Relaxed structures: P2/c MgWO4(010) on P2/c NiWO4(010)

2 cells of MgWO4(010) on 1 of NiWO4(010), with [001] along [001]; the film is strained by −0.4% and −2.2% in the plane and +1.4% along its normal. The learned potential PET-MAD placed the film on the substrate, for up to three pairs of terminations. DFT then relaxed up to 6 Å on each side of the interface, with the rest of the substrate held and the rest of the film rigid, and the same atoms of each slab alone.

The interface (16 Mg, 16 Ni, 128 O and 32 W atoms), relaxed in r2SCAN+rVV10:
192
Lattice="4.89 0 0 -0.0401 9.1138 0 0 0 60.48" pbc="T T F"
O 4.546 1.177 7.934
O 2.77 3.378 7.932
O 4.526 5.735 7.933
O 2.751 7.935 7.932
Ni 1.202 4.556 8.436
Ni 1.182 9.112 8.436
W 3.656 2.277 9.013
W 3.636 6.834 9.013
O 2.158 1.258 9.537
O 0.262 3.3 9.538
O 2.138 5.814 9.538
O 0.242 7.858 9.538
O 4.588 1.259 10.721
O 2.721 3.3 10.717
O 4.567 5.817 10.722
O 2.701 7.857 10.718
W 1.211 2.278 11.188
W 1.191 6.835 11.188
Ni 3.646 4.554 12.036
Ni 3.626 9.111 12.036
O 1.974 1.113 12.304
O 0.451 3.445 12.304
O 1.954 5.67 12.303
O 0.43 8.002 12.304
O 4.423 1.094 13.72
O 2.892 3.463 13.72
O 4.403 5.651 13.72
O 2.871 8.02 13.72
Ni 1.222 0 13.922
Ni 1.202 4.557 13.922
W 3.657 2.278 14.844
W 3.637 6.835 14.844
O 2.094 1.265 15.246
O 0.332 3.292 15.246
O 2.073 5.822 15.246
O 0.311 7.849 15.246
O 4.538 1.265 16.467
O 2.776 3.292 16.467
O 4.518 5.822 16.467
O 2.756 7.849 16.467
W 1.212 2.278 16.869
W 1.192 6.835 16.869
Ni 3.667 0 17.791
Ni 3.647 4.557 17.791
O 1.978 1.094 17.994
O 0.447 3.463 17.994
O 1.958 5.651 17.994
O 0.427 8.02 17.994
O 4.423 1.094 19.353
O 2.892 3.463 19.353
O 4.403 5.651 19.353
O 2.871 8.02 19.353
Ni 1.222 0 19.556
Ni 1.202 4.557 19.556
W 3.657 2.278 20.478
W 3.637 6.835 20.478
O 2.094 1.265 20.88
O 0.332 3.292 20.88
O 2.073 5.822 20.88
O 0.311 7.849 20.88
O 4.538 1.265 22.101
O 2.776 3.292 22.101
O 4.518 5.822 22.101
O 2.756 7.849 22.101
W 1.212 2.278 22.503
W 1.192 6.835 22.503
Ni 3.667 0 23.425
Ni 3.647 4.557 23.425
O 1.978 1.094 23.627
O 0.447 3.463 23.627
O 1.958 5.651 23.627
O 0.427 8.02 23.627
O 4.421 1.102 25.028
O 2.895 3.453 25.028
O 4.401 5.659 25.028
O 2.875 8.009 25.028
Ni 1.203 4.556 25.221
Ni 1.183 9.113 25.221
W 3.658 2.278 26.162
W 3.638 6.835 26.163
O 2.1 1.26 26.566
O 0.326 3.293 26.567
O 2.08 5.817 26.566
O 0.306 7.85 26.567
O 4.547 1.236 27.795
O 2.77 3.314 27.795
O 4.527 5.792 27.795
O 2.749 7.871 27.795
W 1.213 2.274 28.193
W 1.193 6.831 28.193
Ni 3.648 4.553 29.158
Ni 3.628 9.11 29.158
O 2.012 1.188 29.377
O 0.413 3.361 29.378
O 1.992 5.745 29.377
O 0.393 7.918 29.377
O 4.45 1.087 30.916
O 2.861 3.463 30.918
O 4.43 5.644 30.917
O 2.841 8.02 30.918
Mg 1.209 2.277 31.185
Mg 1.189 6.834 31.185
W 3.644 4.556 32.099
W 3.624 9.113 32.099
O 2.125 1.032 32.522
O 0.293 3.521 32.523
O 2.105 5.589 32.523
O 0.273 8.078 32.523
O 4.563 1.009 33.735
O 2.744 3.544 33.735
O 4.543 5.566 33.735
O 2.723 8.101 33.735
W 1.198 4.554 34.162
W 1.178 9.111 34.161
Mg 3.653 2.276 35.037
Mg 3.633 6.833 35.037
O 1.952 1.168 35.297
O 0.464 3.385 35.298
O 1.932 5.724 35.297
O 0.444 7.942 35.297
O 4.376 1.183 36.703
O 2.929 3.37 36.701
O 4.356 5.739 36.703
O 2.909 7.927 36.701
Mg 1.208 2.276 36.964
Mg 1.188 6.833 36.964
W 3.64 4.555 37.836
W 3.62 9.112 37.836
O 2.1 0.99 38.255
O 0.312 3.559 38.257
O 2.08 5.547 38.255
O 0.292 8.116 38.257
O 4.544 0.99 39.486
O 2.755 3.556 39.484
O 4.524 5.547 39.486
O 2.735 8.113 39.484
W 1.195 4.553 39.905
W 1.175 9.11 39.905
Mg 3.652 2.275 40.778
Mg 3.632 6.832 40.778
O 1.929 1.184 41.036
O 0.484 3.368 41.04
O 1.909 5.741 41.036
O 0.465 7.925 41.04
O 4.376 1.183 42.436
O 2.929 3.37 42.434
O 4.356 5.739 42.436
O 2.909 7.927 42.434
Mg 1.208 2.276 42.697
Mg 1.188 6.833 42.697
W 3.64 4.555 43.569
W 3.62 9.112 43.569
O 2.1 0.99 43.988
O 0.312 3.559 43.989
O 2.08 5.547 43.988
O 0.292 8.116 43.989
O 4.544 0.99 45.219
O 2.755 3.556 45.217
O 4.524 5.547 45.219
O 2.735 8.113 45.217
W 1.195 4.553 45.638
W 1.175 9.11 45.638
Mg 3.652 2.275 46.511
Mg 3.632 6.832 46.511
O 1.929 1.184 46.769
O 0.484 3.368 46.773
O 1.909 5.741 46.769
O 0.465 7.925 46.773
O 4.404 1.168 48.154
O 2.901 3.381 48.154
O 4.384 5.725 48.154
O 2.881 7.938 48.154
Mg 1.206 2.276 48.449
Mg 1.186 6.833 48.449
W 3.659 -0.001 49.276
W 3.639 4.556 49.276
O 2.142 1.01 49.742
O 0.267 3.535 49.747
O 2.122 5.567 49.742
O 0.247 8.092 49.747
O 4.603 1.015 50.925
O 2.691 3.528 50.927
O 4.583 5.571 50.925
O 2.671 8.085 50.927
W 1.19 4.544 51.45
W 1.17 9.101 51.45
Mg 3.645 2.269 52.015
Mg 3.625 6.826 52.015
O 2.091 1.093 52.528
O 0.306 3.446 52.535
O 2.071 5.65 52.528
O 0.286 8.003 52.535

The strained slab of P2/c MgWO4(010) alone (16 Mg, 64 O and 16 W atoms), relaxed in r2SCAN+rVV10:
96
Lattice="4.89 0 0 -0.0401 9.1138 0 0 0 35.84" pbc="T T F"
O 4.533 1.1 7.121
O 2.768 3.449 7.121
O 4.513 5.657 7.121
O 2.748 8.006 7.121
Mg 1.206 2.275 7.62
Mg 1.185 6.832 7.62
W 3.641 4.553 8.208
W 3.621 9.11 8.208
O 2.157 1.021 8.722
O 0.254 3.527 8.722
O 2.137 5.578 8.722
O 0.234 8.084 8.722
O 4.58 1.009 9.907
O 2.721 3.54 9.907
O 4.561 5.566 9.907
O 2.701 8.097 9.907
W 1.196 4.553 10.367
W 1.176 9.11 10.367
Mg 3.651 2.275 11.204
Mg 3.631 6.832 11.204
O 1.955 1.168 11.491
O 0.457 3.382 11.492
O 1.935 5.724 11.491
O 0.437 7.939 11.492
O 4.375 1.181 12.886
O 2.928 3.369 12.884
O 4.355 5.738 12.886
O 2.908 7.926 12.884
Mg 1.206 2.275 13.147
Mg 1.186 6.832 13.147
W 3.639 4.554 14.019
W 3.619 9.111 14.019
O 2.099 0.989 14.438
O 0.311 3.557 14.439
O 2.078 5.545 14.438
O 0.291 8.114 14.439
O 4.543 0.989 15.668
O 2.753 3.555 15.666
O 4.523 5.546 15.668
O 2.733 8.112 15.666
W 1.194 4.552 16.088
W 1.174 9.109 16.088
Mg 3.651 2.273 16.96
Mg 3.631 6.83 16.96
O 1.928 1.183 17.219
O 0.483 3.367 17.223
O 1.908 5.74 17.219
O 0.463 7.924 17.223
O 4.375 1.181 18.619
O 2.928 3.369 18.616
O 4.355 5.738 18.619
O 2.908 7.926 18.616
Mg 1.206 2.275 18.88
Mg 1.186 6.832 18.88
W 3.639 4.554 19.751
W 3.619 9.111 19.751
O 2.099 0.989 20.17
O 0.311 3.557 20.172
O 2.078 5.545 20.17
O 0.291 8.114 20.172
O 4.543 0.989 21.401
O 2.753 3.555 21.399
O 4.523 5.546 21.401
O 2.733 8.112 21.399
W 1.194 4.552 21.82
W 1.174 9.109 21.82
Mg 3.651 2.273 22.693
Mg 3.631 6.83 22.693
O 1.928 1.183 22.951
O 0.483 3.367 22.955
O 1.908 5.74 22.951
O 0.463 7.924 22.955
O 4.403 1.167 24.336
O 2.9 3.38 24.336
O 4.383 5.724 24.336
O 2.88 7.937 24.336
Mg 1.205 2.275 24.632
Mg 1.185 6.832 24.632
W 3.638 4.555 25.458
W 3.618 9.112 25.458
O 2.14 1.009 25.924
O 0.266 3.534 25.929
O 2.12 5.565 25.924
O 0.246 8.091 25.929
O 4.602 1.013 27.108
O 2.69 3.526 27.109
O 4.582 5.57 27.108
O 2.67 8.083 27.109
W 1.189 4.542 27.632
W 1.169 9.099 27.632
Mg 3.644 2.268 28.197
Mg 3.624 6.825 28.197
O 2.09 1.092 28.711
O 0.305 3.445 28.717
O 2.07 5.649 28.711
O 0.285 8.002 28.717
